Relaxed structures: Fd-3m Pd13Te3(100) on Fm-3m TaN(100)

1 cell of Pd13Te3(100) on 9 of TaN(100), with [01-1] along [011]; the film is strained by +3.3% and +3.3% in the plane and −5.8% along its normal. The learned potential PET-MAD placed the film on the substrate, for up to three pairs of terminations. DFT then relaxed up to 6 Å on each side of the interface, with the rest of the substrate held and the rest of the film rigid, and the same atoms of each slab alone.

The interface (54 N, 52 Pd, 54 Ta and 12 Te atoms), relaxed in r2SCAN+rVV10:
172
Lattice="9.3095 0 0 0 9.3095 0 0 0 38.4" pbc="T T F"
N 2.826 3.003 6.782
N 5.929 3.003 6.782
N 9.032 3.003 6.782
N 2.826 6.106 6.782
N 5.929 6.106 6.782
N 9.032 6.106 6.782
N 2.826 9.209 6.782
N 5.929 9.209 6.782
N 9.032 9.209 6.782
Ta 1.272 1.448 7.143
Ta 4.376 1.448 7.143
Ta 7.479 1.448 7.143
Ta 1.272 4.551 7.143
Ta 4.376 4.551 7.143
Ta 7.479 4.551 7.143
Ta 1.272 7.654 7.143
Ta 4.376 7.654 7.143
Ta 7.479 7.654 7.143
Ta 2.865 3.025 9.068
Ta 5.969 3.025 9.068
Ta 9.072 3.025 9.068
Ta 2.865 6.128 9.068
Ta 5.969 6.128 9.068
Ta 9.072 6.128 9.068
Ta 2.865 9.231 9.068
Ta 5.969 9.231 9.068
Ta 9.072 9.231 9.068
N 1.314 1.476 9.319
N 4.418 1.476 9.319
N 7.521 1.476 9.319
N 1.314 4.58 9.319
N 4.418 4.58 9.319
N 7.521 4.58 9.319
N 1.314 7.683 9.319
N 4.418 7.683 9.319
N 7.521 7.683 9.319
N 2.802 3.011 11.323
N 5.905 3.011 11.323
N 9.009 3.011 11.323
N 2.802 6.114 11.323
N 5.905 6.114 11.323
N 9.009 6.114 11.323
N 2.802 9.217 11.323
N 5.905 9.217 11.323
N 9.009 9.217 11.323
Ta 1.259 1.462 11.534
Ta 4.362 1.462 11.534
Ta 7.465 1.462 11.534
Ta 1.259 4.565 11.534
Ta 4.362 4.565 11.534
Ta 7.465 4.565 11.534
Ta 1.259 7.668 11.534
Ta 4.362 7.668 11.534
Ta 7.465 7.668 11.534
Ta 2.894 3.227 13.523
Ta 8.954 6.144 13.522
N 7.523 1.236 13.591
N 4.349 1.495 13.601
N 1.311 1.751 13.611
Ta 6.094 2.979 13.625
Ta 8.836 3.037 13.569
N 4.644 4.613 13.624
Ta 5.975 6.322 13.557
N 4.157 7.663 13.62
Ta 5.891 9.102 13.614
Ta 2.68 9.266 13.603
Ta 9.268 9.26 13.608
N 1.102 4.53 13.669
Ta 2.841 5.939 13.727
N 1.348 7.499 13.658
N 7.653 7.845 13.702
N 7.403 4.695 13.825
Ta 1.337 1.448 15.729
Ta 4.371 1.419 15.716
Ta 7.454 1.571 15.702
N 9.063 6.166 15.739
N 2.849 3.003 15.775
N 5.892 3.083 15.839
N 9.073 3.052 15.845
Ta 1.364 4.635 15.794
Ta 4.271 4.606 15.752
N 5.884 6.088 15.77
Ta 1.214 7.755 15.803
Ta 4.483 7.779 15.759
N 2.84 6.291 15.91
Ta 7.437 7.649 15.868
N 2.829 9.196 15.865
N 6.007 9.289 15.874
N 8.997 9.301 15.874
Ta 7.519 4.673 16.106
N 4.346 1.423 17.833
N 1.448 1.476 17.817
N 7.356 1.503 17.803
N 4.424 7.788 17.842
N 1.499 4.386 17.921
N 4.348 4.508 17.904
N 1.195 7.734 17.904
Ta 9.002 3.33 18.032
Ta 6.022 6.161 17.958
N 7.437 7.868 17.959
Ta 5.873 3.033 18.084
Ta 2.96 6.044 18.052
Ta 9.016 0.204 18.21
N 8.14 5.229 18.196
Ta 5.931 0.026 18.523
Ta 2.92 2.924 18.513
Ta 2.778 9.161 18.539
Ta 9.006 6.9 19.08
Pd 7.093 4.421 19.943
Pd 1.415 4.564 20.099
Pd 8.93 2.109 20.316
Pd 6.101 1.893 20.527
Te 5.247 6.426 20.635
Pd 2.663 6.943 20.553
Pd 7.553 8.898 20.619
Pd 0.946 9.052 20.614
Pd 2.544 1.796 20.696
Pd 4.442 9.093 20.713
Pd 4.231 3.888 20.757
Pd 9.199 6.695 21.624
Te 8.945 4.15 22.036
Pd 6.424 3.682 22.642
Pd 2.171 3.675 22.7
Pd 8.995 1.206 22.827
Pd 4.377 1.642 22.771
Pd 4.273 5.834 22.982
Te 2.097 8.37 22.956
Te 6.748 8.458 23.082
Pd 4.38 8.438 24.115
Pd 1.802 6.059 24.209
Pd 6.832 6.063 24.233
Pd 1.984 1.34 24.294
Pd 6.721 1.397 24.338
Pd 9.085 8.195 24.287
Te 4.333 3.653 24.375
Pd 8.994 3.701 24.517
Pd 2.183 3.73 25.672
Pd 6.502 3.702 25.67
Pd 4.341 1.389 25.802
Te 8.997 1.391 25.8
Pd 4.344 6.044 25.801
Te 8.998 6.046 25.802
Pd 2.183 8.385 25.93
Pd 6.5 8.356 25.932
Pd 8.992 8.511 27.132
Pd 1.919 1.539 27.288
Pd 6.771 1.513 27.29
Pd 9.006 3.749 27.287
Pd 1.897 5.925 27.288
Pd 6.786 5.9 27.286
Te 4.336 8.167 27.34
Pd 4.346 3.576 27.402
Pd 4.343 1.04 28.636
Pd 4.342 5.914 28.682
Pd 2.003 8.393 28.761
Pd 6.667 8.368 28.763
Te 2.041 3.749 28.918
Te 6.664 3.725 28.918
Pd 8.994 6.5 28.876
Pd 9.002 1.487 28.96
Pd 9.005 4.077 30.107
Pd 4.352 3.379 30.219
Pd 2.079 5.975 30.228
Pd 6.602 5.952 30.225
Pd 2.12 1.515 30.259
Pd 6.569 1.491 30.258
Pd 4.331 7.961 30.333
Te 8.98 8.656 30.357
Pd 6.714 8.346 31.546
Pd 1.947 8.371 31.538
Te 4.34 0.878 31.633
Pd 8.996 6.418 31.62

The strained slab of Fd-3m Pd13Te3(100) alone (52 Pd and 12 Te atoms), relaxed in r2SCAN+rVV10:
64
Lattice="9.3095 0 0 0 9.3095 0 0 0 25.6" pbc="T T F"
Pd 9.115 1.661 7.001
Pd 6.848 3.556 7.05
Te 4.456 5.419 6.969
Pd 2.058 3.591 7.056
Pd 4.454 3.208 8.27
Te 9.103 3.858 8.255
Pd 4.474 7.877 8.329
Pd 2.212 1.237 8.415
Pd 6.709 1.204 8.412
Pd 2.25 5.998 8.36
Pd 6.673 5.966 8.356
Pd 9.129 8.611 8.496
Pd 9.118 5.989 9.619
Te 6.767 8.243 9.627
Te 2.183 8.275 9.629
Pd 9.112 1.693 9.766
Pd 4.462 1.15 9.926
Pd 2.098 3.62 9.861
Pd 6.811 3.588 9.858
Pd 4.46 5.55 9.98
Pd 4.467 8.109 11.166
Pd 2.038 1.136 11.316
Pd 6.88 1.105 11.317
Te 4.457 3.371 11.283
Pd 2.039 6.085 11.302
Pd 6.885 6.057 11.301
Pd 9.123 8.262 11.29
Pd 9.112 3.747 11.473
Pd 2.302 3.621 12.671
Pd 6.621 3.592 12.669
Pd 4.46 1.28 12.801
Te 9.116 1.282 12.799
Pd 4.463 5.935 12.8
Te 9.117 5.937 12.8
Pd 6.62 8.247 12.931
Pd 2.302 8.276 12.929
Pd 9.111 8.401 14.131
Pd 2.038 1.429 14.287
Pd 6.89 1.403 14.289
Pd 9.125 3.639 14.286
Pd 2.017 5.816 14.286
Pd 6.905 5.79 14.285
Te 4.455 8.057 14.338
Pd 4.465 3.466 14.4
Pd 4.462 0.93 15.635
Pd 4.461 5.804 15.681
Pd 2.122 8.283 15.76
Pd 6.786 8.258 15.762
Te 2.16 3.639 15.917
Te 6.783 3.615 15.917
Pd 9.113 6.39 15.875
Pd 9.121 1.377 15.959
Pd 9.124 3.967 17.106
Pd 4.471 3.269 17.218
Pd 6.721 5.842 17.225
Pd 2.198 5.866 17.227
Pd 2.239 1.405 17.258
Pd 6.688 1.382 17.257
Pd 4.45 7.852 17.332
Te 9.1 8.546 17.356
Pd 6.833 8.236 18.545
Pd 2.066 8.262 18.537
Te 4.459 0.768 18.632
Pd 9.115 6.309 18.619

The interface (54 N, 52 Pd, 54 Ta and 12 Te atoms), relaxed in r2SCAN+rVV10:
172
Lattice="9.3095 0 0 0 9.3095 0 0 0 38.4" pbc="T T F"
N 2.826 3.003 7.175
N 5.929 3.003 7.175
N 9.032 3.003 7.175
N 2.826 6.106 7.175
N 5.929 6.106 7.175
N 9.032 6.106 7.175
N 2.826 9.209 7.175
N 5.929 9.209 7.175
N 9.032 9.209 7.175
Ta 1.272 1.448 7.536
Ta 4.376 1.448 7.536
Ta 7.479 1.448 7.536
Ta 1.272 4.551 7.536
Ta 4.376 4.551 7.536
Ta 7.479 4.551 7.536
Ta 1.272 7.654 7.536
Ta 4.376 7.654 7.536
Ta 7.479 7.654 7.536
Ta 2.865 3.025 9.461
Ta 5.969 3.025 9.461
Ta 9.072 3.025 9.461
Ta 2.865 6.128 9.461
Ta 5.969 6.128 9.461
Ta 9.072 6.128 9.461
Ta 2.865 9.231 9.461
Ta 5.969 9.231 9.461
Ta 9.072 9.231 9.461
N 1.314 1.476 9.713
N 4.418 1.476 9.713
N 7.521 1.476 9.713
N 1.314 4.58 9.713
N 4.418 4.58 9.713
N 7.521 4.58 9.713
N 1.314 7.683 9.713
N 4.418 7.683 9.713
N 7.521 7.683 9.713
N 2.802 3.011 11.716
N 5.905 3.011 11.716
N 9.009 3.011 11.716
N 2.802 6.114 11.716
N 5.905 6.114 11.716
N 9.009 6.114 11.716
N 2.802 9.217 11.716
N 5.905 9.217 11.716
N 9.009 9.217 11.716
Ta 1.259 1.462 11.928
Ta 4.362 1.462 11.928
Ta 7.465 1.462 11.928
Ta 1.259 4.565 11.928
Ta 4.362 4.565 11.928
Ta 7.465 4.565 11.928
Ta 1.259 7.668 11.928
Ta 4.362 7.668 11.928
Ta 7.465 7.668 11.928
Ta 3.085 0.186 13.891
Ta 6.208 0.159 13.882
Ta 9.294 0.182 13.903
Ta 3.076 3.287 13.897
Ta 6.2 3.288 13.902
Ta 9.3 3.268 13.902
Ta 3.11 6.362 13.884
Ta 6.213 6.363 13.897
Ta 9.297 6.359 13.904
N 4.637 1.739 14.141
N 1.538 7.913 14.134
N 1.532 1.722 14.229
N 7.735 1.717 14.22
N 1.53 4.826 14.207
N 4.645 4.813 14.213
N 7.751 4.807 14.227
N 4.639 7.918 14.178
N 7.757 7.922 14.18
N 3.047 0.073 16.149
N 6.113 6.323 16.128
N 6.108 0.092 16.153
N 9.258 0.082 16.195
N 3.071 3.198 16.22
N 9.254 3.228 16.217
N 3.005 6.306 16.176
N 9.209 6.382 16.23
Ta 4.618 1.556 16.328
N 6.121 3.197 16.259
Ta 1.494 7.852 16.324
Ta 1.515 1.649 16.435
Ta 7.698 1.649 16.447
Ta 1.462 4.785 16.434
Ta 4.55 4.772 16.426
Ta 4.545 7.834 16.402
Ta 7.598 7.921 16.415
Ta 7.676 4.789 16.461
Ta 6.23 0.105 18.401
Ta 2.967 0.236 18.397
N 4.625 1.73 18.388
Ta 3.254 6.335 18.426
Ta 6.279 6.34 18.382
N 1.528 7.899 18.429
Ta 9.287 0.179 18.457
Ta 9.256 3.112 18.479
Ta 2.965 3.253 18.46
Ta 6.181 3.366 18.47
Ta 0.013 6.185 18.466
N 4.681 7.913 18.603
N 7.83 7.853 18.583
N 7.684 1.67 18.749
N 1.536 4.744 18.654
N 4.67 4.811 18.72
N 1.483 1.691 18.79
N 7.783 4.768 18.773
Pd 1.73 6.632 20.605
Pd 4.029 8.775 20.728
Pd 2.078 1.857 20.849
Pd 6.614 2.021 20.805
Pd 4.24 3.891 20.789
Pd 8.859 3.932 20.933
Pd 9.023 8.729 20.939
Te 6.42 6.494 21.224
Pd 6.525 8.868 22.045
Te 4.313 1.676 22.217
Pd 4.028 6.353 22.206
Te 8.988 1.687 22.253
Pd 1.894 4.394 22.255
Pd 8.836 6.338 22.286
Pd 6.526 4.239 22.366
Pd 1.928 8.662 22.449
Pd 1.93 1.895 23.607
Pd 6.642 1.787 23.733
Pd 4.209 3.942 23.773
Pd 8.852 3.967 23.823
Te 1.82 6.47 23.816
Pd 4.347 8.797 23.767
Pd 8.727 8.816 23.813
Pd 6.485 6.557 23.962
Pd 4.016 6.394 25.133
Te 6.525 4.117 25.238
Pd 8.98 6.411 25.169
Pd 1.886 4.148 25.276
Pd 1.887 8.796 25.261
Te 6.527 8.806 25.33
Pd 4.041 1.747 25.391
Pd 9.033 1.776 25.388
Pd 6.537 1.764 26.604
Te 1.882 1.763 26.76
Pd 4.315 4.188 26.761
Pd 8.767 4.196 26.758
Pd 6.538 6.419 26.759
Pd 4.31 8.639 26.758
Pd 8.762 8.646 26.761
Pd 1.882 6.422 26.906
Pd 1.887 3.948 28.126
Pd 1.881 8.9 28.131
Pd 4.241 1.758 28.243
Pd 8.842 1.765 28.241
Te 4.17 6.412 28.279
Te 8.9 6.418 28.283
Pd 6.542 3.781 28.408
Pd 6.533 9.046 28.406
Pd 6.532 6.411 29.477
Pd 1.892 1.782 29.821
Pd 4.102 4.169 29.761
Pd 8.98 4.174 29.759
Pd 4.094 8.646 29.759
Pd 8.973 8.656 29.76
Pd 1.883 6.433 29.888
Te 6.542 1.755 30.069
Pd 4.259 1.745 31.105
Pd 8.835 1.758 31.101
Pd 6.541 4.231 31.128
Pd 6.532 8.586 31.125
Te 1.884 4.026 31.195
Pd 8.51 6.411 31.245
Te 1.879 8.853 31.193
Pd 4.563 6.406 31.257

The strained slab of Fd-3m Pd13Te3(100) alone (52 Pd and 12 Te atoms), relaxed in r2SCAN+rVV10:
64
Lattice="9.3095 0 0 0 9.3095 0 0 0 24" pbc="T T F"
Te 6.367 6.243 6.78
Pd 1.745 1.729 6.87
Pd 4.003 3.735 6.947
Pd 8.801 3.76 6.946
Pd 1.719 6.495 6.928
Pd 3.865 8.54 6.947
Pd 8.876 8.617 6.943
Pd 6.442 1.688 7.011
Te 4.048 1.496 8.136
Pd 6.379 8.436 8.08
Te 8.788 1.546 8.196
Pd 6.398 4.126 8.214
Pd 4.181 6.159 8.222
Pd 8.577 6.205 8.201
Pd 1.748 4.142 8.374
Pd 1.717 8.659 8.524
Pd 1.756 1.752 9.705
Te 1.733 6.354 9.657
Pd 6.363 1.586 9.78
Pd 4.14 3.791 9.794
Pd 8.654 3.827 9.789
Pd 4.197 8.654 9.793
Pd 8.561 8.672 9.793
Pd 6.392 6.319 9.956
Pd 3.857 6.242 11.106
Pd 8.925 6.26 11.107
Te 6.395 3.934 11.255
Pd 1.744 4.024 11.288
Pd 1.732 8.613 11.31
Te 6.388 8.613 11.323
Pd 3.898 1.595 11.391
Pd 8.89 1.623 11.389
Pd 6.394 1.612 12.605
Te 1.739 1.61 12.761
Pd 4.172 4.035 12.762
Pd 8.624 4.043 12.758
Pd 6.395 6.266 12.76
Pd 4.167 8.486 12.759
Pd 8.619 8.494 12.762
Pd 1.739 6.269 12.907
Pd 1.744 3.795 14.126
Pd 1.738 8.747 14.132
Pd 4.098 1.606 14.244
Pd 8.699 1.613 14.241
Te 4.027 6.259 14.28
Te 8.757 6.265 14.283
Pd 6.399 3.628 14.409
Pd 6.39 8.893 14.407
Pd 6.389 6.258 15.478
Pd 1.749 1.629 15.822
Pd 3.959 4.017 15.762
Pd 8.838 4.022 15.759
Pd 3.951 8.493 15.76
Pd 8.83 8.503 15.761
Pd 1.74 6.281 15.889
Te 6.399 1.602 16.07
Pd 4.116 1.592 17.105
Pd 8.691 1.605 17.102
Pd 6.398 4.079 17.128
Pd 6.389 8.433 17.125
Te 1.741 3.874 17.195
Pd 8.367 6.259 17.246
Te 1.736 8.701 17.194
Pd 4.42 6.253 17.258

The interface (54 N, 52 Pd, 54 Ta and 12 Te atoms), relaxed in r2SCAN+rVV10:
172
Lattice="9.3095 0 0 0 9.3095 0 0 0 38.4" pbc="T T F"
N 2.826 3.003 6.793
N 5.929 3.003 6.793
N 9.032 3.003 6.793
N 2.826 6.106 6.793
N 5.929 6.106 6.793
N 9.032 6.106 6.793
N 2.826 9.209 6.793
N 5.929 9.209 6.793
N 9.032 9.209 6.793
Ta 1.272 1.448 7.154
Ta 4.376 1.448 7.154
Ta 7.479 1.448 7.154
Ta 1.272 4.551 7.154
Ta 4.376 4.551 7.154
Ta 7.479 4.551 7.154
Ta 1.272 7.654 7.154
Ta 4.376 7.654 7.154
Ta 7.479 7.654 7.154
Ta 2.865 3.025 9.079
Ta 5.969 3.025 9.079
Ta 9.072 3.025 9.079
Ta 2.865 6.128 9.079
Ta 5.969 6.128 9.079
Ta 9.072 6.128 9.079
Ta 2.865 9.231 9.079
Ta 5.969 9.231 9.079
Ta 9.072 9.231 9.079
N 1.314 1.476 9.33
N 4.418 1.476 9.33
N 7.521 1.476 9.33
N 1.314 4.58 9.33
N 4.418 4.58 9.33
N 7.521 4.58 9.33
N 1.314 7.683 9.33
N 4.418 7.683 9.33
N 7.521 7.683 9.33
N 2.802 3.011 11.334
N 5.905 3.011 11.334
N 9.009 3.011 11.334
N 2.802 6.114 11.334
N 5.905 6.114 11.334
N 9.009 6.114 11.334
N 2.802 9.217 11.334
N 5.905 9.217 11.334
N 9.009 9.217 11.334
Ta 1.259 1.462 11.545
Ta 4.362 1.462 11.545
Ta 7.465 1.462 11.545
Ta 1.259 4.565 11.545
Ta 4.362 4.565 11.545
Ta 7.465 4.565 11.545
Ta 1.259 7.668 11.545
Ta 4.362 7.668 11.545
Ta 7.465 7.668 11.545
Ta 9.171 6.243 13.501
Ta 6.103 0.014 13.566
N 4.457 1.554 13.639
N 7.52 1.754 13.626
Ta 2.7 2.995 13.552
Ta 9.246 3.062 13.639
Ta 5.908 3.24 13.55
N 7.7 4.598 13.644
Ta 2.845 6.373 13.568
N 7.408 7.537 13.63
N 4.65 7.714 13.619
Ta 2.937 9.183 13.636
Ta 8.898 9.253 13.631
N 1.266 1.27 13.67
N 4.142 4.617 13.654
N 1.389 4.766 13.742
Ta 5.928 5.966 13.689
N 1.233 7.846 13.872
Ta 7.516 1.455 15.734
N 2.987 3.088 15.721
Ta 4.291 7.725 15.745
Ta 7.511 7.84 15.732
Ta 4.406 1.469 15.764
Ta 1.29 1.654 15.791
N 5.946 3.007 15.795
Ta 4.524 4.639 15.771
Ta 7.352 4.634 15.753
N 2.845 6.097 15.826
N 9.029 6.146 15.809
N 5.926 9.268 15.813
N 2.787 0.02 15.924
N 8.947 3.102 15.931
Ta 1.308 4.503 15.883
N 5.952 6.307 15.923
N 9.12 0.011 15.964
Ta 1.296 7.721 16.09
N 4.485 1.517 17.829
N 7.468 7.804 17.827
N 7.401 1.536 17.883
Ta 2.725 3.101 17.899
N 4.403 4.646 17.877
N 7.408 4.586 17.869
N 4.436 7.785 17.864
N 1.255 1.538 17.987
Ta 9.079 6.182 17.987
Ta 2.756 6.388 17.994
N 1.306 4.664 18.081
Ta 5.969 6.169 18.218
Ta 2.818 9.219 18.197
Ta 9.08 9.283 18.218
Ta 8.903 3.065 18.267
N 1.2 7.781 18.408
Ta 5.942 9.305 18.464
Ta 5.892 3.09 18.588
Pd 1.087 4.403 20.155
Pd 0.909 1.598 20.315
Pd 3.675 2.769 20.383
Pd 5.766 7.753 20.533
Pd 3.495 0.002 20.593
Pd 5.561 4.903 20.62
Te 7.955 6.226 20.603
Pd 5.885 1.351 20.672
Pd 7.825 3.207 20.683
Pd 8.142 9.113 20.653
Pd 3.595 6.929 21.909
Pd 0.896 6.379 21.996
Te 2.913 4.483 22.142
Te 1.159 8.959 22.133
Pd 2.773 1.604 22.679
Pd 5.252 3.232 22.78
Pd 0.381 3.452 22.759
Pd 7.445 1.292 22.916
Pd 7.408 5.488 23.014
Te 5.698 8.142 23.291
Pd 8.305 8.03 23.506
Pd 4.895 5.8 24.258
Pd 2.585 8.096 24.28
Pd 0.526 0.998 24.384
Pd 4.903 1.041 24.386
Te 7.396 3.363 24.418
Pd 2.762 3.509 24.547
Pd 0.519 5.815 24.532
Pd 0.234 3.415 25.72
Pd 5.224 3.443 25.722
Te 2.729 1.104 25.851
Pd 7.382 1.102 25.852
Te 2.73 5.759 25.852
Pd 7.385 5.757 25.851
Pd 0.232 8.069 25.982
Pd 5.224 8.098 25.98
Pd 2.733 8.11 27.097
Pd 2.749 3.488 27.32
Pd 4.932 5.657 27.35
Te 7.376 8.177 27.329
Pd 0.584 1.206 27.427
Pd 0.565 5.582 27.354
Pd 7.492 3.44 27.488
Pd 4.721 1.137 27.552
Pd 7.466 5.969 28.7
Pd 0.319 8.003 28.719
Pd 7.207 0.991 28.794
Te 5.164 3.442 28.778
Pd 5.172 7.952 28.812
Te 0.571 3.391 29.011
Pd 2.707 6.326 29.028
Pd 2.649 9.298 29.438
Pd 2.884 2.552 29.961
Pd 0.276 1.1 30.289
Pd 7.611 3.58 30.301
Pd 0.339 5.627 30.254
Pd 5.368 5.625 30.309
Pd 7.593 8.103 30.549
Pd 4.975 0.548 30.678
Te 3.702 7.516 31.14
Pd 2.873 4.886 31.258
Pd 1.091 7.963 31.271
Pd 5.162 3.126 31.393
Te 7.292 1.218 31.646

The strained slab of Fd-3m Pd13Te3(100) alone (52 Pd and 12 Te atoms), relaxed in r2SCAN+rVV10:
64
Lattice="9.3095 0 0 0 9.3095 0 0 0 25.6" pbc="T T F"
Te 7.389 5.859 7.021
Pd 5.207 7.749 7.248
Pd 2.934 0.221 7.375
Pd 1.177 3.275 7.385
Te 3.748 2.826 7.48
Pd 5.083 5.151 7.959
Pd 7.677 3.455 8.132
Pd 5.428 0.955 8.342
Pd 7.688 8.224 8.322
Pd 0.429 0.941 8.424
Pd 0.348 5.698 8.386
Pd 2.926 7.186 8.66
Pd 2.761 4.613 9.2
Pd 2.84 1.618 9.637
Te 0.623 8.013 9.64
Pd 5.278 3.273 9.845
Te 5.255 8.077 9.83
Pd 0.409 3.325 9.939
Pd 7.283 5.645 9.862
Pd 7.529 1.289 9.958
Pd 4.798 5.779 11.083
Pd 0.649 5.841 11.247
Pd 7.546 8.09 11.16
Pd 0.66 0.919 11.306
Pd 5.013 0.973 11.327
Te 7.479 3.51 11.331
Pd 2.854 8.132 11.275
Pd 2.819 3.44 11.54
Pd 0.319 3.398 12.672
Pd 5.309 3.427 12.674
Te 2.814 1.088 12.802
Pd 7.468 1.086 12.803
Te 2.815 5.743 12.803
Pd 7.47 5.741 12.803
Pd 0.317 8.053 12.934
Pd 5.309 8.082 12.932
Pd 2.819 8.094 14.048
Pd 2.834 3.472 14.272
Pd 0.651 5.565 14.306
Pd 5.017 5.64 14.301
Te 7.461 8.16 14.28
Pd 0.669 1.189 14.379
Pd 7.577 3.423 14.44
Pd 4.806 1.121 14.503
Pd 7.292 0.974 15.746
Te 5.249 3.426 15.73
Pd 7.551 5.953 15.651
Pd 0.404 7.987 15.67
Pd 5.258 7.935 15.764
Te 0.656 3.375 15.962
Pd 2.792 6.309 15.98
Pd 2.734 9.282 16.39
Pd 2.969 2.536 16.913
Pd 0.361 1.083 17.241
Pd 0.424 5.611 17.206
Pd 7.696 3.564 17.252
Pd 5.453 5.608 17.261
Pd 7.679 8.087 17.5
Pd 5.061 0.531 17.63
Te 3.788 7.499 18.091
Pd 2.958 4.869 18.21
Pd 1.176 7.947 18.223
Pd 5.248 3.11 18.345
Te 7.377 1.202 18.598
